Relaxed surfaces of ScCl3 (R-3)

Miller indices refer to the conventional cell with roughly a = 6.4 Å, c = 17.8 Å. A slab's termination, or an adsorbate's site, needn't be the most stable one. Unless it was free, the lattice is the bulk crystal's, which may come from another functional.

A (0001) slab (18 Cl and 6 Sc atoms), relaxed in r2SCAN+rVV10:
24
Lattice="6.3142 0 0 -3.1571 5.4683 0 0 0 29.3384" pbc="T T F"
Cl 2.245 0.001 7.361
Cl 5.191 1.944 7.361
Cl 2.035 3.524 7.361
Sc 3.157 1.823 8.782
Sc 0 3.646 8.779
Cl 1.117 1.938 10.196
Cl -2.038 3.532 10.196
Cl 0.921 5.467 10.196
Cl 2.037 0.112 13.255
Cl 5.199 1.708 13.255
Cl 2.235 3.648 13.255
Sc 0 0 14.672
Sc 3.157 1.823 14.667
Cl 4.272 0.114 16.084
Cl 1.12 1.711 16.084
Cl 4.079 3.643 16.084
Cl -0.921 1.824 19.143
Cl 2.038 3.759 19.143
Cl -1.117 5.354 19.143
Sc 0 0 20.557
Sc 0 3.646 20.559
Cl 0.912 1.822 21.978
Cl -2.035 3.767 21.978
Cl 1.123 5.347 21.978

A (0001) slab (24 Cl and 8 Sc atoms), relaxed in r2SCAN+rVV10 with the first 10 atoms held:
32
Lattice="6.3142 0 0 -3.1571 5.4683 0 0 0 35.1531" pbc="T T F"
Sc 0 0 14.672
Sc 3.157 1.823 14.667
Cl 4.275 0.119 16.074
Cl 1.123 1.706 16.074
Cl 4.073 3.643 16.074
Cl -0.916 1.826 19.079
Cl 2.034 3.762 19.079
Cl -1.118 5.349 19.079
Sc 0 0 20.481
Sc 0 3.646 20.486
Cl 2.245 0.001 7.361
Cl 5.191 1.944 7.361
Cl 2.035 3.524 7.361
Sc 3.157 1.823 8.782
Sc 0 3.646 8.779
Cl 1.117 1.938 10.196
Cl -2.038 3.532 10.196
Cl 0.921 5.467 10.196
Cl 2.037 0.112 13.255
Cl 5.199 1.708 13.255
Cl 2.235 3.648 13.255
Cl 0.922 1.82 21.898
Cl -2.042 3.76 21.898
Cl 1.12 5.357 21.898
Cl 2.236 0.002 24.957
Cl 5.195 1.936 24.957
Cl 2.04 3.531 24.957
Sc 3.157 1.823 26.374
Sc 0 3.646 26.371
Cl 1.122 1.944 27.793
Cl -2.034 3.525 27.793
Cl 0.912 5.467 27.793
